Relaxed structures from a DFT study of gaseous ZrCl3(OSiH3); name: trichloro(siloxo)zirconium

They can include metastable forms and fragments. An ion may have rearranged or come apart. Learned potentials proposed many of the starting structures.

The neutral form of ZrCl3(OSiH3) (3 Cl, 3 H, 1 O, 1 Si and 1 Zr atoms, singlet), relaxed in ωB97X-D3(BJ):
9
pbc="F F F"
Zr -0.607 0.186 1.574
Cl 1.217 0.448 3.002
Cl -1.983 2.067 1.66
Cl -1.809 -1.732 2.134
Si 0.654 -0.199 -1.718
O 0.046 -0.008 -0.19
H 0.121 0.881 -2.578
H 2.13 -0.121 -1.652
H 0.232 -1.521 -2.233

The cation of ZrCl3(OSiH3) (3 Cl, 3 H, 1 O, 1 Si and 1 Zr atoms, charge +1, doublet), relaxed in ωB97X-D3(BJ):
9
pbc="F F F"
Zr -0.589 -0.02 1.477
Cl 0.687 1.421 2.954
Cl -1.721 2.056 2.016
Cl -1.423 -1.99 2.281
Si 0.645 -0.305 -1.845
O 0.056 -0.127 -0.245
H 0.597 1.044 -2.436
H 2.016 -0.823 -1.699
H -0.268 -1.256 -2.503

The anion of ZrCl3(OSiH3) (3 Cl, 3 H, 1 O, 1 Si and 1 Zr atoms, charge -1, doublet), relaxed in ωB97X-D3(BJ):
9
pbc="F F F"
Zr -0.618 0.273 1.596
Cl 1.46 0.806 2.754
Cl -2.047 1.991 2.583
Cl -2.192 -1.587 1.671
Si 0.675 -0.296 -1.708
O 0.154 -0.089 -0.203
H 0.056 0.682 -2.654
H 2.153 -0.122 -1.813
H 0.358 -1.659 -2.226

The neutral form of ZrCl2(OSiH3) (2 Cl, 3 H, 1 O, 1 Si and 1 Zr atoms, doublet), relaxed in ωB97X-D3(BJ):
8
pbc="F F F"
Zr -1.395 -0.13 1.319
Cl -3.555 0.576 0.721
Cl -0.863 -1.002 3.435
Si 1.191 0.113 -1.121
O -0.003 0.009 0.013
H 0.623 -0.2 -2.454
H 1.74 1.489 -1.12
H 2.262 -0.856 -0.792

The cation of ZrCl2(OSiH3) (2 Cl, 3 H, 1 O, 1 Si and 1 Zr atoms, charge +1, singlet), relaxed in ωB97X-D3(BJ):
8
pbc="F F F"
Zr -1.476 0.484 1.246
Cl -3.265 0.711 -0.138
Cl -1.661 -1.347 2.582
Si 1.365 0.006 -0.806
O 0.063 0.376 0.255
H 0.77 -0.813 -1.875
H 1.859 1.31 -1.276
H 2.345 -0.726 0.013

The anion of ZrCl2(OSiH3) (2 Cl, 3 H, 1 O, 1 Si and 1 Zr atoms, charge -1, singlet), relaxed in ωB97X-D3(BJ):
8
pbc="F F F"
Zr -1.282 -0.096 1.322
Cl -3.534 0.094 0.504
Cl -0.584 -1.17 3.357
Si 1.064 0.218 -1.027
O 0.129 0.702 0.203
H 0.291 -0.217 -2.224
H 1.926 1.358 -1.473
H 1.991 -0.89 -0.661
